Relaxed structures: amorphous SiO2/HfO2 with an oxide layer of 50% Ba and 50% Ge

Each slab has the added oxide between SiO2 below and HfO2 above. Learned potentials melted, quenched and relaxed it. DFT then relaxed only its middle, for up to 12 steps.

A slab (Ba4Ge4Hf24O108Si24), relaxed in r2SCAN:
164
Lattice="10.5 0 0 0 10.5 0 0 0 30" pbc="T T F"
O 7.487 4.775 5.477
O 4.785 4.361 5.586
O 6.222 2.207 5.749
O 2.153 3.563 5.946
O 9.976 4.324 5.91
O 9.567 6.902 5.942
Si 6.265 3.812 6.035
O 0.274 1.742 6.236
Si 8.825 5.439 6.239
O 1.538 8.068 6.162
O 9.984 9.557 6.331
O 6.051 10.086 6.309
O 8.296 1.01 6.402
Si 0.625 3.317 6.48
Si 3.409 4.463 6.469
O 2.889 5.972 6.491
O 4.306 8.141 6.566
Si 6.728 1.001 6.733
Si 10.488 8.053 6.68
Si 9.77 0.587 6.823
Si 2.859 7.511 6.93
Si 5.507 8.925 7.312
O 6.395 3.799 7.655
O 8.242 5.737 7.726
O 6.797 7.999 7.75
O 0.604 3.731 8.034
O 3.838 4.085 8.003
O 0.049 7.833 8.332
O 9.853 0.628 8.43
O 6.477 1.127 8.361
Si 7.15 6.618 8.543
O 2.609 7.785 8.514
O 4.895 9.647 8.63
Si 5.287 4.387 8.665
O 5.663 5.964 8.731
O 3.998 1.497 9.195
Si 5.3 0.542 9.289
Si 1.265 7.37 9.304
Si 0.947 4.224 9.524
O 1.187 5.794 9.477
Si 9.944 0.475 10.045
O 2.31 3.523 9.955
O 7.807 6.936 9.959
O 5.017 3.7 10.122
Si 3.677 2.743 10.186
O 0.982 0.834 10.494
O 9.598 9.492 10.637
O 10.342 3.884 10.671
O 5.906 0.391 10.775
O 8.748 1.333 10.775
O 1.203 8.034 10.775
O 3.307 2.021 11.583
Si 7.871 6.915 11.563
Si 10.401 8.491 11.62
Ge 7.281 0.977 11.678
Si 1.841 1.322 11.828
O 9.447 7.207 11.966
O 7.365 5.461 12.052
O 6.747 2.573 12.169
O 6.97 8.083 12.17
Si 0.091 3.685 12.289
O 0.706 2.205 12.563
O 2.405 0.067 12.668
O 1.098 4.821 12.825
Ge 7.488 3.966 12.916
O 7.254 0.014 13.146
O 9.196 3.726 13.131
O 0.314 9.165 13.052
Si 6.923 8.877 13.621
Si 1.739 9.658 13.831
O 2.81 3.143 14.082
Si 2.17 4.571 14.124
O 3.219 5.802 14.096
O 2.508 8.338 14.227
O 5.43 8.705 14.199
Ba 4.653 1.629 14.283
O 6.536 3.984 14.35
O 8.143 8.501 14.568
Ba 10.35 7.027 14.829
O 1.51 0.079 15.123
Hf 4.119 7.329 15.093
O 1.063 4.723 15.371
Ba 9.295 0.217 15.591
O 5.778 6.203 15.685
Si 6.094 4.629 15.807
O 4.69 3.774 16.14
O 6.66 1.54 16.489
O 9.592 2.718 16.544
O 3.875 0.946 16.684
O 3.193 6.146 16.709
O 3.814 8.496 16.774
O 0.563 8.793 16.777
O 7.2 4.325 16.907
Hf 2.34 10.005 17.029
Hf 0.198 4.243 17.129
Ge 3.574 4.524 17.27
O 10.136 6.22 17.277
Ge 5.333 1.222 17.617
Hf 8.004 2.496 17.839
O 2.081 3.844 17.911
O 8.688 0.501 17.99
O 1.686 0.801 18.34
Hf 0.408 7.71 18.432
Ba 7.416 6.446 18.519
Hf 3.548 7.251 18.477
O 5.486 10.268 18.53
O 9.131 4.224 18.569
O 4.608 5.121 18.593
O 5.75 2.544 18.785
O 2.223 8.733 18.753
O 1.837 6.252 19.112
O 9.301 8.48 19.261
O 5.105 7.775 19.601
O 8.354 2.048 19.875
Hf 8.874 10.432 19.876
Hf 1.887 1.248 20.205
O 0.595 2.888 20.165
O 3.279 2.856 20.241
Hf 5.11 3.914 20.288
Hf 1.887 4.523 20.313
Hf 5.244 9.602 20.352
Hf 9.167 3.738 20.489
O 7.065 4.714 20.574
O 3.576 0.125 20.815
O 0.141 0.275 20.787
O 7.078 10.287 20.812
O 0.049 5.274 20.875
O 3.691 5.291 20.912
O 1.847 4.006 22.495
O 5.349 4.003 22.493
O 8.844 4.005 22.492
O 1.851 9.256 22.499
O 5.345 9.255 22.493
O 8.846 9.254 22.496
O 1.847 1.284 22.691
O 5.345 1.283 22.692
O 8.847 1.281 22.689
O 1.848 6.534 22.689
O 5.347 6.532 22.687
O 8.848 6.533 22.69
Hf 0.097 0.171 22.98
Hf 3.596 0.169 22.981
Hf 7.095 0.17 22.977
Hf 0.096 5.421 22.977
Hf 3.597 5.42 22.976
Hf 7.096 5.42 22.976
Hf 1.847 2.757 24.08
Hf 5.346 2.757 24.08
Hf 8.845 2.758 24.077
Hf 1.849 8.005 24.082
Hf 5.347 8.006 24.078
Hf 8.847 8.006 24.081
O 0.096 1.612 24.504
O 3.595 1.61 24.506
O 7.097 1.611 24.502
O 0.094 4.053 24.451
O 3.598 4.052 24.451
O 7.097 4.054 24.454
O 0.098 6.861 24.504
O 3.598 6.859 24.502
O 7.097 6.861 24.502
O 0.096 9.302 24.455
O 3.6 9.301 24.457
O 7.094 9.303 24.452

A slab (Ba4Ge4Hf24O108Si24), relaxed in r2SCAN:
164
Lattice="10.5 0 0 0 10.5 0 0 0 29" pbc="T T F"
O 8.751 1.072 5.006
O 0.899 1.515 5.123
O 9.747 3.645 5.214
O 7.981 8.925 5.284
O 6.188 0.344 5.484
O 3.649 1.097 5.538
O 9.071 6.394 5.49
Si 9.928 2.061 5.594
Si 7.746 10.481 5.723
O 7.373 4.471 5.862
Si 8.949 4.845 5.995
Si 2.13 1.106 6.121
Si 8.864 7.868 6.165
O 10.311 8.581 6.244
Si 5.07 1.144 6.336
O 5.533 2.681 6.502
O 1.906 10.106 6.698
Si 6.373 3.944 7.013
O 9.815 1.931 7.223
O 8.029 0.079 7.329
O 2.064 2.247 7.255
O 5.334 5.141 7.354
Si 0.784 9.171 7.381
O 9.45 4.824 7.552
O 8.181 7.773 7.65
O 4.922 0.519 7.836
O 1.421 7.861 8.067
Si 9.256 0.728 8.162
O 7.304 3.575 8.307
O 10.433 10.126 8.393
O 3.167 4.187 8.503
Si 4.35 5.271 8.622
Si 2.384 2.801 8.718
O 3.718 6.763 8.702
Si 8.523 4.488 8.857
Si 4.128 0.282 9.212
Si 7.988 7.456 9.198
Si 2.655 7.866 9.175
O 3.317 9.371 9.235
O 7.938 5.87 9.443
O 3.161 1.579 9.502
O 8.704 1.003 9.645
O 1.213 3.296 9.678
O 9.261 8.113 9.938
O 5.148 4.974 9.991
O 6.681 8.045 9.998
O 9.245 3.737 10.054
O 5.277 0.332 10.35
O 2.163 7.425 10.641
Si 0.092 3.351 10.851
Si 9.22 0.934 11.184
O 0.104 1.741 11.274
Si 9.346 8.355 11.528
Si 5.414 4.956 11.595
Si 6.54 7.869 11.625
O 6.693 3.922 11.791
O 9.428 9.943 11.778
Si 5.259 0.15 11.945
O 5.762 6.53 12.013
O 8.171 1.704 12.111
O 10.466 7.375 12.085
O 0.383 4.16 12.162
Si 1.606 7.465 12.171
O 8.03 7.753 12.28
O 6.025 9.262 12.312
O 3.739 10.48 12.394
O 4.249 4.466 12.522
Ba 2.615 2.617 12.616
O 5.765 1.489 12.72
Si 6.983 2.62 12.714
O 1.744 8.998 12.675
O 2.006 6.368 13.213
Si 2.804 9.794 13.562
O 7.377 3.081 14.194
Ba 10.143 5.71 14.199
O 2.206 0.598 14.275
O 3.629 8.769 14.509
Ba 3.672 5.485 14.965
O 3.076 2.984 15.087
O 9.981 8.591 15.082
Ba 7.643 9.806 15.401
O 6.169 5.175 15.75
Hf 2.884 1.359 16.047
Hf 7.325 3.401 16.165
O 1.681 6.983 16.249
O 5.207 7.734 16.187
Ge 0.718 8.5 16.236
Ge 3.819 8.949 16.318
O 4.613 0.05 16.36
O 8.434 1.671 16.439
O 2.006 9.701 16.387
O 5.599 2.524 16.721
O 8.682 4.83 16.746
Ge 6.381 6.568 16.738
O 7.877 7.504 16.682
O 1.431 2.018 17.2
O 0.012 7.972 17.884
O 3.381 8.355 17.964
O 3.32 5.427 18.074
Hf 8.937 6.387 18.091
O 6.995 0.014 18.172
O 10.373 0.026 18.199
Hf 5.394 1.423 18.324
O 0.275 5.47 18.265
Hf 1.927 6.814 18.349
Hf 8.761 1.272 18.351
O 6.811 5.892 18.364
O 3.392 0.817 18.482
O 7.423 2.781 18.727
Ge 1.452 1.564 18.878
O 10.227 2.423 19.206
O 5.058 3.128 19.432
O 8.596 8.077 19.577
O 2.015 3.068 19.715
Hf 3.561 4.424 19.746
Hf 10.378 9.253 19.698
Hf 3.54 9.497 19.702
Hf 0.211 4.252 19.818
Hf 6.765 4.401 19.759
O 5.217 8.386 19.791
Hf 6.932 9.298 19.845
O 1.747 8.3 19.851
O 8.768 5.186 20.016
O 8.694 0.173 20.247
O 1.549 0.337 20.195
O 5.309 0.358 20.237
O 1.793 5.585 20.273
O 5.18 5.512 20.355
O 3.469 4.36 21.895
O 6.97 4.361 21.893
O 10.477 4.368 21.898
O 3.471 9.612 21.891
O 6.975 9.611 21.891
O 10.47 9.617 21.893
O 3.472 1.638 22.088
O 6.974 1.637 22.087
O 10.473 1.645 22.084
O 3.472 6.887 22.09
O 6.974 6.887 22.088
O 10.474 6.893 22.087
Hf 1.72 0.526 22.373
Hf 5.222 0.524 22.375
Hf 8.724 0.525 22.377
Hf 1.722 5.774 22.382
Hf 5.222 5.774 22.378
Hf 8.724 5.776 22.377
Hf 3.472 3.109 23.479
Hf 6.973 3.109 23.477
Hf 10.473 3.111 23.479
Hf 3.473 8.361 23.475
Hf 6.974 8.36 23.476
Hf 10.473 8.363 23.477
O 8.72 4.403 23.849
O 1.721 9.655 23.846
O 5.222 9.653 23.848
O 1.721 1.961 23.902
O 5.223 1.961 23.901
O 8.725 1.962 23.904
O 1.723 4.404 23.858
O 5.221 4.402 23.851
O 1.723 7.215 23.905
O 5.223 7.212 23.902
O 8.724 7.212 23.904
O 8.721 9.654 23.852

A slab (Ba4Ge4Hf24O108Si24), relaxed in r2SCAN:
164
Lattice="10.5 0 0 0 10.5 0 0 0 30" pbc="T T F"
O 8.5 3.417 5.162
O 6.526 1.433 5.681
Si 7.221 2.867 6.082
O 3.839 0.305 6.25
O 5.876 3.805 6.295
Si 5.399 0.698 6.647
Si 9.366 3.855 6.552
O 9.153 5.465 6.704
O 0.466 3.497 6.772
O 6.089 9.77 6.914
O 1.533 9.385 7.101
Si 2.679 0.043 7.398
O 8.234 2.994 7.434
O 3.312 3.668 7.395
O 7.688 7.738 7.492
O 1.906 1.447 7.63
Si 4.943 3.433 7.605
Si 1.785 3.06 7.697
O 5.182 1.82 7.837
Si 8.811 6.591 7.825
O 10.291 7.312 8.017
Si 6.584 8.789 8.082
Si 1.046 8.331 8.28
O 9.828 1.568 8.655
O 2.461 7.602 8.723
O 5.242 8.067 8.704
O 3.459 9.999 8.744
O 5.672 4.279 8.785
O 8.081 5.749 9.022
O 7.314 9.8 9.131
O 1.367 3.552 9.193
Si 3.756 8.474 9.276
O 0.505 9.265 9.494
Si 0.149 2.372 9.661
Si 6.721 5.141 9.732
O 7.575 1.703 10.422
Si 7.829 0.105 10.45
O 1.047 1.256 10.513
O 5.928 6.329 10.495
O 9.924 3.362 10.735
O 3.882 7.997 10.836
Si 0.427 10.219 10.794
O 7.067 4.168 10.976
Ba 3.301 2.39 11.123
O 9.281 10.257 11.052
Si 7.349 2.745 11.643
Si 4.892 6.921 11.605
O 6.872 10.187 11.777
O 4.281 0.305 11.965
O 1.23 9.747 12.046
O 4.012 5.589 12.163
Si 9.992 3.454 12.32
O 6.063 2.138 12.475
Si 5.705 0.519 12.592
O 10.466 4.915 12.742
O 8.508 2.96 12.777
O 0.609 2.428 12.908
O 5.515 7.635 12.861
O 10.204 7.553 12.928
Ba 7.934 8.338 13.388
Si 0.371 6.281 13.512
Si 3.305 5.36 13.611
Ba 2.917 9.256 13.562
O 2.732 3.826 13.652
O 2.034 6.376 13.71
Si 1.684 2.556 14.094
O 5.736 0.024 14.175
O 2.67 1.351 14.323
O 4.311 5.555 14.892
O 10.325 6 15.029
O 0.953 2.965 15.479
O 7.206 1.414 15.74
O 7.044 6.608 15.683
Si 6.184 0.132 15.762
Ge 5.633 5.634 16.08
O 6.748 9.157 16.114
O 9.229 8.846 16.182
O 5.883 3.871 16.267
Ba 3.531 2.754 16.441
Si 0.151 6.349 16.533
O 8.54 3.881 16.694
Ge 7.225 2.794 16.818
O 0.951 7.74 16.839
Ge 7.803 7.837 16.806
O 5.056 0.522 16.864
Hf 10.354 3.129 17.131
O 1.063 5.147 17.156
Si 0.055 9.081 17.151
O 9.223 6.442 17.317
O 1.11 10.292 17.259
O 9.324 1.475 17.494
O 4.906 6.242 17.54
O 6.801 2.149 18.456
O 1.262 2.553 18.49
O 7.372 7.476 18.485
O 9.791 9.129 18.62
O 3.562 1.737 18.776
O 3.614 4.449 18.933
O 3.526 9.728 18.943
O 6.927 9.972 18.937
Hf 1.853 0.548 19.038
Hf 5.167 0.493 18.988
O 10.053 4.179 19.03
O 6.746 4.852 19.043
Hf 8.648 0.573 19.083
Hf 1.612 5.337 19.134
Ge 5.061 5.582 19.223
Hf 8.676 5.795 19.297
O 2.742 6.852 19.561
O 0.144 6.638 19.668
O 0.007 0.748 19.857
O 5.254 7.113 20.164
Hf 6.917 8.443 20.327
Hf 6.91 3.254 20.416
Hf 3.508 8.394 20.424
O 8.55 2.043 20.462
Hf 0.101 2.709 20.48
Hf 3.529 2.971 20.457
Hf 10.227 8.413 20.488
O 5.31 1.892 20.561
O 8.491 7.197 20.736
O 1.626 9.319 20.732
O 1.971 1.728 20.846
O 1.653 4.285 20.861
O 5.114 4.475 20.907
O 5.213 9.63 20.866
O 8.603 9.696 20.897
O 8.485 4.536 20.963
O 3.397 3.244 22.562
O 6.894 3.248 22.565
O 10.4 3.251 22.56
O 3.399 8.495 22.553
O 6.898 8.499 22.557
O 10.398 8.501 22.561
O 10.4 0.527 22.747
O 3.398 5.77 22.749
O 3.4 0.522 22.756
O 6.9 0.527 22.75
O 6.899 5.774 22.752
O 10.397 5.778 22.759
Hf 1.645 4.659 23.044
Hf 5.148 4.655 23.043
Hf 8.649 4.662 23.046
Hf 1.649 9.909 23.039
Hf 5.15 9.909 23.04
Hf 8.65 9.91 23.04
Hf 3.399 1.993 24.146
Hf 6.899 1.992 24.145
Hf 10.4 1.994 24.142
Hf 3.399 7.243 24.137
Hf 6.899 7.246 24.14
Hf 10.399 7.248 24.146
O 1.645 3.286 24.518
O 5.144 3.288 24.522
O 8.651 3.286 24.516
O 1.651 8.538 24.512
O 5.148 8.538 24.511
O 8.648 8.54 24.514
O 1.647 0.844 24.568
O 5.152 0.846 24.567
O 8.65 0.845 24.568
O 1.651 6.097 24.57
O 5.149 6.096 24.563
O 8.646 6.098 24.574

A slab (Ba4Ge4Hf24O108Si24), relaxed in r2SCAN:
164
Lattice="10.5 0 0 0 10.5 0 0 0 29" pbc="T T F"
O 1.021 2.878 5.123
O 8.848 3.365 5.103
O 9.662 0.844 5.254
O 3.728 3.622 5.289
O 1.872 5.429 5.31
O 8.555 5.945 5.333
O 8.934 8.699 5.251
O 5.6 1.878 5.591
Si 10.038 2.383 5.643
O 6.349 4.383 5.585
Si 2.183 3.877 5.719
Si 7.954 4.515 5.849
O 3.03 7.819 5.937
Si 5.149 3.364 6.037
Si 8.817 10.15 5.985
Si 9.135 7.288 6.052
O 4.617 9.996 6.106
O 7.244 10.468 6.102
O 0.26 7.228 6.23
Si 1.817 6.752 6.265
Si 5.798 0.552 6.482
Si 4.233 8.568 6.772
O 5.679 7.827 6.967
O 10.024 2.492 7.271
O 2.139 3.711 7.339
O 8.223 7.359 7.411
O 8.171 4.303 7.465
O 9.385 9.998 7.487
O 4.959 3.397 7.665
O 2.187 6.271 7.777
O 5.723 0.973 8.064
Si 6.803 7.678 8.136
Si 9.48 3.697 8.213
O 0.044 4.913 8.316
O 3.749 8.803 8.286
O 1.15 9.013 8.284
Si 1.66 4.864 8.372
Si 5.569 2.397 8.819
Si 10.202 9.527 8.768
O 6.882 9.022 9.036
O 6.596 6.398 9.084
Si 2.49 8.976 9.237
O 7.051 2.787 9.381
O 10.496 0.312 9.773
O 9.43 3.41 9.843
O 9.322 8.618 9.831
O 1.781 4.285 9.901
O 2.902 10.363 10.015
O 4.672 2.356 10.161
O 4.527 6.883 10.376
O 2.13 7.878 10.365
Si 7.774 8.935 10.386
Si 7.86 3.459 10.617
Si 0.547 3.716 10.842
Ge 6.205 6.373 10.857
O 7.289 4.869 11.029
O 7.594 10.316 11.167
Si 0.383 0.662 11.303
O 0.877 2.202 11.263
O 7.391 7.679 11.332
Ge 3.392 7.402 11.612
Si 3.031 10.318 11.641
Si 4.754 2.188 11.784
O 8.198 2.426 11.788
O 10.476 4.658 11.909
O 1.462 10.215 12.07
O 3.495 1.258 12.233
O 3.893 9.072 12.177
O 9.672 0.399 12.35
Si 7.593 0.997 12.297
O 6.001 1.352 12.338
Ba 10.221 7.005 12.353
O 4.638 3.614 12.504
O 5.416 6.192 12.511
O 2.375 6.783 12.833
Si 5.266 4.853 13.428
O 6.812 4.494 13.791
O 7.896 0.647 13.895
Ge 9.548 10.418 14.087
O 9.148 8.732 14.326
O 4.294 5.044 14.664
O 9.026 5.862 14.667
Ba 2.795 2.808 15.025
O 0.344 0.438 15.062
Si 7.642 5.06 15.057
Ba 2.77 6.953 15.378
O 1.1 4.963 15.639
O 6.937 6.426 15.739
O 5.151 2.427 15.99
Hf 8.946 7.441 15.961
O 7.616 3.897 16.149
Ba 6.642 0.414 16.221
O 0.279 8.379 16.522
O 2.302 0.968 17.002
Hf 0.525 0.001 17.164
O 9.249 0.982 17.188
O 4.404 8.143 17.24
O 7.552 8.389 17.225
Hf 5.942 3.551 17.323
Ge 0.83 4.586 17.276
Hf 5.953 6.89 17.524
O 2.311 3.629 17.625
O 9.598 6.352 17.56
O 4.59 5.274 17.672
O 10.024 3.832 18.189
O 7.06 2.126 18.294
O 7.001 5.271 18.351
O 1.472 5.928 18.361
O 1.971 9.011 18.418
Hf 0.432 7.819 18.526
O 9.69 9.309 18.643
O 4.662 2.548 18.741
Hf 2.568 1.859 18.794
O 5.833 10.132 18.823
O 0.642 1.244 18.968
Hf 9.21 1.882 18.984
Hf 3.227 5.212 19.126
Hf 4.05 8.852 19.134
Hf 8.738 5.265 19.16
Hf 7.707 8.931 19.234
O 5.984 7.72 19.319
O 3.538 0.288 19.823
Hf 5.837 1.362 19.772
O 8.025 0.362 19.927
O 3.275 7.094 19.884
O 8.65 7.177 19.875
O 8.363 3.489 19.985
O 2.739 3.562 20.039
O 9.78 1.864 21.539
O 9.781 5.359 21.543
O 9.781 8.864 21.541
O 4.533 1.867 21.559
O 4.531 5.365 21.558
O 4.534 8.861 21.557
O 2.005 1.863 21.746
O 7.252 1.86 21.743
O 2.006 5.359 21.748
O 7.251 5.361 21.736
O 2.007 8.864 21.748
O 7.253 8.86 21.733
Hf 3.121 0.114 22.04
Hf 8.369 0.11 22.02
Hf 3.123 3.611 22.044
Hf 8.37 3.611 22.021
Hf 3.124 7.112 22.041
Hf 8.371 7.11 22.021
Hf 0.528 1.86 23.129
Hf 5.788 1.859 23.14
Hf 0.532 5.358 23.131
Hf 5.788 5.36 23.137
Hf 0.532 8.861 23.128
Hf 5.79 8.858 23.136
O 4.492 0.114 23.512
O 9.736 0.116 23.494
O 4.494 3.615 23.517
O 9.738 3.61 23.496
O 4.492 7.112 23.517
O 9.739 7.111 23.495
O 1.678 0.111 23.561
O 6.936 0.105 23.554
O 1.68 3.608 23.565
O 6.936 3.611 23.554
O 1.679 7.111 23.558
O 6.937 7.11 23.552

A slab (Ba4Ge4Hf24O108Si24), relaxed in r2SCAN:
164
Lattice="10.5 0 0 0 10.5 0 0 0 30" pbc="T T F"
O 0.058 4.29 5.472
O 0.013 8.662 5.464
O 8.322 10.027 5.543
O 9.067 2.102 5.58
O 1.52 6.485 5.715
O 8.272 7.332 5.738
O 2.605 4.09 5.837
O 2.578 8.879 5.804
O 6.614 1.457 5.862
O 8.034 4.657 5.934
Si 9.26 3.594 6.141
Si 9.034 8.709 6.113
Si 8.101 0.973 6.216
Si 1.323 4.971 6.211
Si 1.286 8.006 6.192
O 4.821 10.1 6.227
O 4.25 2.17 6.321
O 4.728 7.453 6.358
Si 5.319 1.043 6.717
Si 3.852 3.66 6.749
O 4.949 4.838 6.66
Si 8.076 6.075 6.741
Si 3.943 8.838 6.654
Si 5.199 6.271 7.364
O 6.773 6.34 7.625
O 9.126 8.83 7.738
O 8.233 0.871 7.839
O 9.481 3.463 7.758
O 1.112 4.947 7.84
O 9.29 6.03 7.823
O 1.049 8.034 7.805
O 3.565 8.89 8.233
O 5.707 0.946 8.307
O 3.523 3.583 8.309
Si 10.117 4.784 8.462
Si 10.39 8.672 8.741
O 4.507 6.543 8.811
Si 7.152 0.854 9.058
O 1.491 1.993 9.086
O 0.367 10.12 9.266
Si 4.017 7.955 9.475
Si 2.541 3.198 9.559
O 10.166 7.681 9.94
O 7.346 9.953 9.884
O 9.766 4.678 10.029
Si 0.874 0.873 10.129
O 7.565 1.969 10.203
O 5.363 8.421 10.26
O 1.725 4.4 10.37
O 3.634 2.748 10.639
O 3.146 7.906 10.808
O 10.088 1.536 10.86
Ba 6.705 5.235 11.065
O 2.026 0.526 11.192
Si 0.401 4.81 11.233
Si 7.418 9.394 11.44
Si 8.605 1.589 11.46
Si 9.991 7.74 11.554
O 8.34 8.04 11.613
Si 4.627 8.426 11.801
O 0.011 6.228 11.907
O 8.164 0.18 12.154
Si 4.117 3.062 12.154
O 5.692 3.189 12.237
O 6.078 9.242 12.34
O 4.897 6.887 12.444
O 0.352 8.727 12.405
O 0.141 3.842 12.485
O 3.476 4.496 12.647
Si 2.699 0.349 12.667
O 8.407 2.595 12.71
O 3.657 9.482 12.667
O 3.625 1.697 12.97
O 7.87 5.158 13.375
Si 4.036 5.853 13.422
Ge 9.207 3.964 13.54
O 1.702 0.01 13.837
O 2.74 6.643 13.934
Ba 6.228 1.259 14.087
Hf 1.649 8.444 14.076
O 5.143 5.242 14.462
Ge 6.847 5.039 14.931
O 9.783 4.169 15.121
O 0.122 7.645 15.081
O 7.266 3.417 15.457
O 2.565 8.731 15.767
O 7.324 6.255 16.028
O 5.621 10.479 16.191
Ba 1.511 5.324 16.276
O 0.043 10.428 16.326
Hf 9.78 8.679 16.525
O 4.854 7.506 16.628
O 0.54 2.711 16.722
O 7.815 8.811 16.796
Hf 4.038 9.332 16.868
Hf 9.059 3.476 16.991
O 2.827 0.737 17.052
Ge 1.114 1.105 17.108
Hf 6.49 7.208 17.639
Hf 6.989 0.112 17.726
O 8.505 1.602 17.662
O 9.918 5.037 17.939
O 7.396 4.407 18.052
O 0.039 8.045 18.186
O 5.879 1.719 18.318
O 5.795 9.067 18.392
O 2.369 6.135 18.538
Ge 6.149 3.395 18.696
O 4.499 3.988 18.653
O 3.177 9.01 18.802
O 0.798 1.096 18.858
O 8.473 9.998 19.13
O 8.083 6.964 19.21
Hf 1.639 7.804 19.428
Ba 3.462 1.531 19.522
O 5.175 6.729 19.453
Hf 9.492 1.256 19.703
O 9.272 3.187 19.709
Hf 9.159 5.2 19.813
Hf 3.571 5.294 19.91
Hf 9.221 8.403 20.061
Hf 4.729 8.633 20.128
O 6.6 3.477 20.385
O 0.011 6.735 20.447
O 0.534 9.435 20.404
O 5.712 10.3 20.491
O 2.367 3.752 20.596
O 2.636 6.844 20.983
O 8.221 0.865 21.429
O 0.204 1.394 21.559
O 3.237 9.367 21.567
O 10.316 4.626 21.748
O 8.095 5.735 21.835
O 8.267 8.565 21.891
O 4.679 4.949 21.951
O 5.583 8.323 22.032
Hf 1.186 3.118 22.197
Hf 6.17 3.43 22.218
Hf 1.472 10.272 22.232
Hf 6.612 10.169 22.3
O 5.475 1.508 22.373
Hf 1.078 6.379 22.454
O 0.62 8.348 22.569
O 2.499 1.668 22.724
Hf 6.75 6.852 22.98
Hf 9.17 1.354 23.142
O 2.114 4.574 23.203
O 7.803 2.849 23.264
Hf 8.958 4.662 23.36
Hf 3.958 8.489 23.435
Hf 9.343 8.632 23.601
O 6.68 4.925 23.666
O 2.661 6.902 23.661
Hf 4.085 1.259 23.805
O 10.266 3.042 23.785
Hf 3.968 5.162 23.766
O 10.042 6.322 23.846
O 7.992 10.31 23.808
O 10.491 10.404 23.753
O 5.276 10.069 23.926
O 2.763 10.051 23.965
O 5.047 6.875 24.199
O 4.416 3.209 24.28
O 7.809 7.61 24.373

A slab (Ba4Ge4Hf24O108Si24), relaxed in r2SCAN:
164
Lattice="10.5 0 0 0 10.5 0 0 0 29" pbc="T T F"
O 4.976 3.59 5.049
O 7.311 4.863 5.1
O 5.118 6.359 5.109
O 5.819 0.955 5.25
O 6.064 8.851 5.161
O 8.28 0.032 5.381
O 0.345 1.408 5.427
O 8.697 2.614 5.355
O 3.318 1.573 5.527
Si 5.746 4.946 5.565
Si 4.845 2.131 5.801
Si 5.002 7.804 5.838
O 3.46 8.271 5.764
Si 6.719 10.214 5.785
Si 9.296 1.217 5.931
Si 8.514 4.124 5.912
O 9.864 5.05 5.858
Si 1.825 1.175 6.105
O 1.703 10.051 6.11
O 1.164 7.209 6.316
Si 2.095 8.552 6.59
Si 0.31 5.913 6.89
O 5.679 4.941 7.198
O 5.481 2.404 7.311
O 1.847 2.175 7.393
O 7.958 3.794 7.409
O 5.318 7.782 7.438
O 6.62 9.999 7.423
O 9.252 0.925 7.56
O 1.253 4.799 7.622
Si 6.4 3.652 7.882
O 9.771 6.56 7.915
O 2.117 8.838 8.189
Si 1.799 3.466 8.371
Si 5.643 9.071 8.372
O 8.858 8.914 8.589
O 4.357 10.012 8.69
Si 8.968 0.022 8.867
O 3.247 3.802 9.156
Si 9.418 7.488 9.153
Si 2.918 9.663 9.305
O 5.922 3.959 9.404
O 0.899 2.812 9.612
O 10.311 0.278 9.703
O 7.715 0.548 9.772
O 2.336 0.572 9.8
O 6.119 8.479 9.81
O 8.31 6.632 9.963
Si 4.476 4.399 10.109
O 0.241 7.641 10.07
Si 0.948 1.295 10.231
O 3.98 5.97 10.367
O 3.061 8.605 10.477
Si 3.416 7.238 11.236
Si 7.409 0.715 11.375
Si 6.077 8.509 11.443
O 4.921 3.912 11.627
Si 8.194 6.361 11.558
O 6.957 2.223 11.692
Si 0.452 7.529 11.685
O 0.754 1.178 11.836
O 7.47 4.944 11.844
O 6.271 10.093 11.833
O 1.971 6.92 11.969
O 7.273 7.615 12.091
O 4.72 7.817 12.096
O 8.745 0.305 12.175
O 9.702 6.573 12.184
O 0.29 9.045 12.219
Si 6.457 3.69 12.3
Si 10.302 0.061 12.563
O 6.417 3.633 13.886
O 10.315 0.213 14.158
O 10.277 3.142 14.273
O 0.424 5.912 14.811
O 1.551 8.637 14.861
Ba 4.302 2.384 15.047
O 2.626 0.55 15.107
Ge 0.599 4.187 15.326
Ge 1.112 10.323 15.314
Ba 4.369 8.999 15.489
O 2.354 4.046 15.648
Ge 1.273 7.13 15.714
Ba 8.698 1.882 15.797
Ba 7.276 5.559 15.853
O 2.951 6.677 16.095
O 5.513 0.572 16.512
O 5.923 7.391 16.596
O 0.182 0.283 16.712
O 4.828 4.301 16.69
O 10.197 3.963 16.83
Ge 3.238 5.101 16.913
O 0.351 7.596 17.059
O 1.982 4.903 18.178
O 6.692 2.344 18.332
O 4.08 9.067 18.35
O 6.859 5.54 18.382
Hf 5.461 0.564 18.451
O 9.3 2.188 18.504
O 4.203 5.832 18.515
Hf 5.608 7.49 18.533
O 6.573 9.321 18.533
O 4.149 2.295 18.561
O 9.232 9.245 18.617
Hf 10.446 0.456 18.73
Hf 5.518 3.953 18.791
Hf 0.195 3.85 18.85
O 9.736 5.762 18.857
O 1.315 1.945 18.993
Hf 0.056 7.699 18.995
O 1.264 9.573 19.296
O 1.729 7.261 19.996
Hf 7.97 2.235 20.084
Hf 2.9 2.335 20.113
Hf 2.857 5.63 20.084
Hf 8.099 5.69 20.083
O 6.937 7.41 20.125
Hf 3.028 9.035 20.055
Hf 7.871 9.284 20.111
O 6.782 0.586 20.232
O 6.876 3.972 20.349
O 3.842 0.434 20.445
O 1.629 4.025 20.422
O 9.404 3.867 20.528
O 4.221 3.986 20.497
O 9.384 0.502 20.552
O 4.217 7.42 20.557
O 9.351 7.544 20.634
O 2.98 2.208 22.225
O 8.231 2.204 22.224
O 2.982 5.701 22.22
O 8.23 5.706 22.22
O 2.98 9.217 22.217
O 8.228 9.216 22.216
O 0.255 2.206 22.423
O 5.506 2.203 22.413
O 0.253 5.703 22.417
O 5.504 5.699 22.42
O 0.253 9.208 22.413
O 5.502 9.203 22.417
Hf 4.387 0.453 22.706
Hf 9.637 0.456 22.708
Hf 4.387 3.95 22.711
Hf 9.639 3.953 22.711
Hf 4.393 7.451 22.707
Hf 9.64 7.456 22.704
Hf 1.724 2.204 23.811
Hf 6.97 2.2 23.806
Hf 1.725 5.703 23.802
Hf 6.975 5.7 23.805
Hf 1.724 9.208 23.801
Hf 6.975 9.205 23.802
O 0.571 0.453 24.235
O 3.013 0.456 24.179
O 5.82 0.453 24.231
O 8.262 0.453 24.181
O 5.823 3.949 24.235
O 0.574 3.957 24.237
O 3.015 3.955 24.183
O 8.263 3.955 24.179
O 0.578 7.456 24.225
O 3.017 7.457 24.172
O 5.828 7.451 24.232
O 8.267 7.457 24.173
